Relaxed structures: Fm-3m NaBr(100) on P-3m1 Ba3MgNb2O9(01-11)

3 cells of NaBr(100) on 1 of Ba3MgNb2O9(01-11), with [001] along [2-1-10]; the film is strained by −2.0% and −2.2% in the plane and +1.0% along its normal. The learned potential PET-MAD placed the film on the substrate, for up to three pairs of terminations. DFT then relaxed up to 6 Å on each side of the interface, with the rest of the substrate held and the rest of the film rigid, and the same atoms of each slab alone.

The interface (15 Ba, 21 Br, 5 Mg, 21 Na, 10 Nb and 45 O atoms), relaxed in r2SCAN+rVV10:
117
Lattice="5.7618 0 0 2.8809 8.655 0 0 0 53.76" pbc="T T F"
O 5.761 8.629 7.406
O 5.761 2.832 7.542
Ba 2.885 2.678 7.582
O 2.881 5.715 7.552
Ba 5.766 5.959 7.574
Ba 2.886 8.606 7.611
O 1.397 1.469 9.532
O 4.365 1.47 9.532
Nb 5.764 2.818 9.468
O 4.331 4.281 9.52
O 7.187 4.285 9.519
Nb 2.883 5.786 9.528
O 4.286 7.128 9.521
O 7.24 7.128 9.522
Mg 5.763 8.635 9.504
O 2.881 5.702 11.499
Ba 2.884 2.869 11.601
O 5.762 2.853 11.583
Ba 5.764 5.744 11.591
Ba 2.882 8.611 11.582
O 5.761 8.639 11.649
O 1.441 1.414 13.619
O 4.321 1.414 13.619
O 4.36 4.245 13.608
O 7.163 4.245 13.608
Mg 2.881 5.741 13.619
O 4.36 7.238 13.63
O 7.163 7.238 13.63
Nb 5.762 8.554 13.568
Nb 5.762 2.929 13.67
O 5.762 2.845 15.592
Ba 2.881 2.86 15.657
Ba 5.762 5.746 15.658
O 2.881 5.761 15.724
Ba 2.881 8.63 15.658
O 5.762 8.63 15.658
Nb 2.881 5.677 17.645
Nb 2.881 0.052 17.747
O 1.48 1.368 17.686
O 4.282 1.368 17.686
Mg 5.762 2.865 17.696
O 1.479 4.361 17.707
O 4.282 4.361 17.707
O 4.321 7.192 17.696
O 7.202 7.192 17.696
Ba 2.881 2.869 19.735
O 2.881 5.754 19.735
Ba 5.762 5.754 19.735
Ba 2.881 8.638 19.734
O 5.762 8.623 19.669
O 5.762 2.884 19.801
Nb 5.762 2.808 21.703
O 1.397 1.492 21.783
O 4.365 1.492 21.783
O 1.435 4.311 21.778
O 4.327 4.311 21.779
Nb 2.881 5.833 21.837
O 4.281 7.143 21.766
O 7.243 7.143 21.766
Mg 5.762 8.646 21.775
Ba 2.881 2.876 23.844
O 5.762 2.865 23.837
O 2.881 5.737 23.751
O 2.881 0.033 23.873
Ba 5.762 5.776 23.877
Ba 2.881 8.641 23.855
Nb 5.761 2.95 25.808
O 4.368 4.231 25.828
O 7.156 4.231 25.828
O 4.361 7.297 25.832
O 7.163 7.297 25.832
Nb 5.761 8.577 25.77
O 1.433 1.447 25.86
O 4.332 1.447 25.86
Mg 2.881 5.761 25.855
Na 2.88 2.914 27.604
Na 2.881 8.603 27.602
Na 5.764 5.79 28.24
Br 2.882 0.07 28.532
Br 5.762 2.834 28.527
Br 2.883 5.755 28.51
Br 5.764 5.772 31.342
Br 2.883 2.898 31.413
Br 2.883 8.65 31.41
Na 2.883 0.024 31.513
Na 5.764 2.868 31.522
Na 2.883 5.774 31.482
Na 0.002 0.003 34.414
Br 2.883 0.003 34.414
Na 2.883 2.888 34.414
Br 5.764 2.888 34.414
Br 2.883 5.774 34.414
Na 5.764 5.774 34.414
Br 0.002 0.003 37.389
Na 2.883 0.003 37.389
Br 2.883 2.888 37.389
Na 5.764 2.888 37.389
Na 2.883 5.774 37.389
Br 5.764 5.774 37.389
Na 0.002 0.003 40.363
Br 2.883 0.003 40.363
Na 2.883 2.888 40.363
Br 5.764 2.888 40.363
Br 2.883 5.774 40.363
Na 5.764 5.774 40.363
Br 0.007 0.004 43.318
Br 2.888 2.888 43.318
Br 5.769 5.774 43.318
Na 2.893 0.008 43.356
Na 5.774 2.893 43.356
Na 2.893 5.778 43.356
Na 0.008 0.004 46.236
Na 2.889 2.889 46.236
Na 5.769 5.774 46.236
Br 2.889 0.002 46.38
Br 5.769 2.887 46.38
Br 2.889 5.772 46.38

The strained slab of Fm-3m NaBr(100) alone (21 Br and 21 Na atoms), relaxed in r2SCAN+rVV10:
42
Lattice="5.7618 0 0 2.8809 8.655 0 0 0 32" pbc="T T F"
Br 2.894 0.01 7.017
Br 5.77 2.891 7.014
Br 2.892 5.78 7.016
Na 0.014 0.014 7.161
Na 2.89 2.896 7.161
Na 5.772 5.777 7.165
Na 2.887 0.008 10.011
Na 5.764 2.888 10.026
Na 2.885 5.777 10.02
Br 0.008 0.006 10.07
Br 2.885 2.892 10.067
Br 5.768 5.774 10.072
Br 2.88 0.005 13.02
Na 5.761 0.005 13.02
Na 2.88 2.89 13.02
Br 5.761 2.89 13.02
Br 2.88 5.776 13.02
Na 5.761 5.776 13.02
Na 2.88 0.005 15.995
Br 5.761 0.005 15.995
Br 2.88 2.89 15.995
Na 5.761 2.89 15.995
Na 2.88 5.776 15.995
Br 5.761 5.776 15.995
Br 2.88 0.005 18.969
Na 5.761 0.005 18.969
Na 2.88 2.89 18.969
Br 5.761 2.89 18.969
Br 2.88 5.776 18.969
Na 5.761 5.776 18.969
Br 0.004 0.005 21.923
Br 2.885 2.89 21.923
Br 5.766 5.776 21.923
Na 2.89 0.01 21.962
Na 5.771 2.895 21.962
Na 2.89 5.78 21.962
Na 0.004 0.006 24.842
Na 2.885 2.891 24.842
Na 5.766 5.776 24.842
Br 2.885 0.004 24.986
Br 5.766 2.889 24.986
Br 2.885 5.774 24.986

The interface (15 Ba, 21 Br, 5 Mg, 21 Na, 10 Nb and 45 O atoms), relaxed in r2SCAN+rVV10:
117
Lattice="5.7618 0 0 2.8809 8.655 0 0 0 53.76" pbc="T T F"
O 1.377 1.495 7.247
O 4.388 1.495 7.247
O 1.434 4.282 7.238
O 4.33 4.282 7.245
Nb 5.764 2.79 7.348
O 4.263 7.087 7.253
O 7.263 7.085 7.255
Mg 5.763 8.623 7.257
Nb 2.883 5.791 7.367
Ba 2.883 2.836 9.194
O 2.881 5.711 9.235
Ba 5.764 5.759 9.18
Ba 2.881 8.603 9.181
O 5.764 2.853 9.256
O 5.763 8.642 9.337
O 1.435 1.417 11.319
O 4.33 1.419 11.317
O 4.365 4.232 11.311
O 7.159 4.232 11.31
Mg 2.88 5.739 11.324
O 4.363 7.24 11.334
O 7.16 7.24 11.336
Nb 5.761 8.548 11.253
Nb 5.761 2.922 11.404
O 5.762 2.845 13.295
Ba 2.881 2.86 13.36
Ba 5.762 5.746 13.361
O 2.881 5.761 13.427
Ba 2.881 8.63 13.361
O 5.762 8.63 13.361
Nb 2.881 5.677 15.348
O 1.48 1.368 15.389
O 4.282 1.368 15.389
Mg 5.762 2.865 15.399
O 1.479 4.361 15.41
O 4.282 4.361 15.41
O 4.321 7.192 15.399
O 7.202 7.192 15.399
Nb 2.881 0.052 15.451
Ba 2.881 2.869 17.439
O 2.881 5.754 17.438
Ba 5.762 5.754 17.438
Ba 2.881 8.638 17.437
O 5.762 8.623 17.372
O 5.762 2.884 17.504
Nb 5.762 2.8 19.425
O 1.401 1.484 19.487
O 4.36 1.484 19.487
O 1.44 4.315 19.477
O 4.321 4.315 19.477
Nb 2.881 5.83 19.528
O 4.282 7.146 19.466
O 7.241 7.146 19.466
Mg 5.762 8.643 19.477
O 2.881 5.744 21.448
Ba 2.881 2.868 21.491
O 5.761 2.873 21.517
Ba 5.762 5.775 21.508
Ba 2.881 8.637 21.497
O 2.881 0.025 21.602
O 4.365 4.26 23.544
O 7.158 4.26 23.544
O 1.428 1.443 23.56
O 4.332 1.443 23.56
Nb 5.761 2.926 23.615
Mg 2.88 5.753 23.616
O 4.36 7.257 23.562
O 7.163 7.258 23.562
Nb 5.761 8.594 23.559
Ba 2.88 2.99 25.471
Ba 5.761 5.775 25.459
Ba 2.88 8.521 25.463
O 2.88 0.03 25.574
O 5.761 2.872 25.554
O 2.88 5.75 25.741
Na 2.878 5.763 28.087
Na 2.878 0.007 28.205
Na 5.759 2.89 28.518
Br 5.759 0.008 28.673
Br 2.877 2.87 28.686
Br 5.759 5.78 28.675
Br 2.875 0.007 31.524
Br 5.756 2.88 31.542
Br 2.875 5.759 31.538
Na 2.875 2.887 31.629
Na 5.756 5.783 31.611
Na 2.875 8.63 31.615
Br 2.875 2.882 34.542
Na 5.756 2.882 34.542
Na 2.875 5.767 34.542
Br 5.756 5.767 34.542
Na 5.756 8.652 34.542
Br 8.637 8.652 34.542
Na 2.875 2.882 37.517
Br 5.756 2.882 37.517
Br 2.875 5.767 37.517
Na 5.756 5.767 37.517
Br 5.756 8.652 37.517
Na 8.637 8.652 37.517
Br 2.875 2.882 40.491
Na 5.756 2.882 40.491
Na 2.875 5.767 40.491
Br 5.756 5.767 40.491
Na 5.756 8.652 40.491
Br 8.637 8.652 40.491
Br 5.761 2.882 43.446
Br 2.88 5.767 43.446
Br 5.761 8.652 43.446
Na 0.004 0.001 43.484
Na 2.885 2.886 43.484
Na 5.766 5.771 43.484
Na 5.761 2.882 46.364
Na 2.88 5.767 46.364
Na 5.761 8.652 46.364
Br 2.881 2.88 46.508
Br 5.761 5.765 46.508
Br 2.88 8.65 46.508
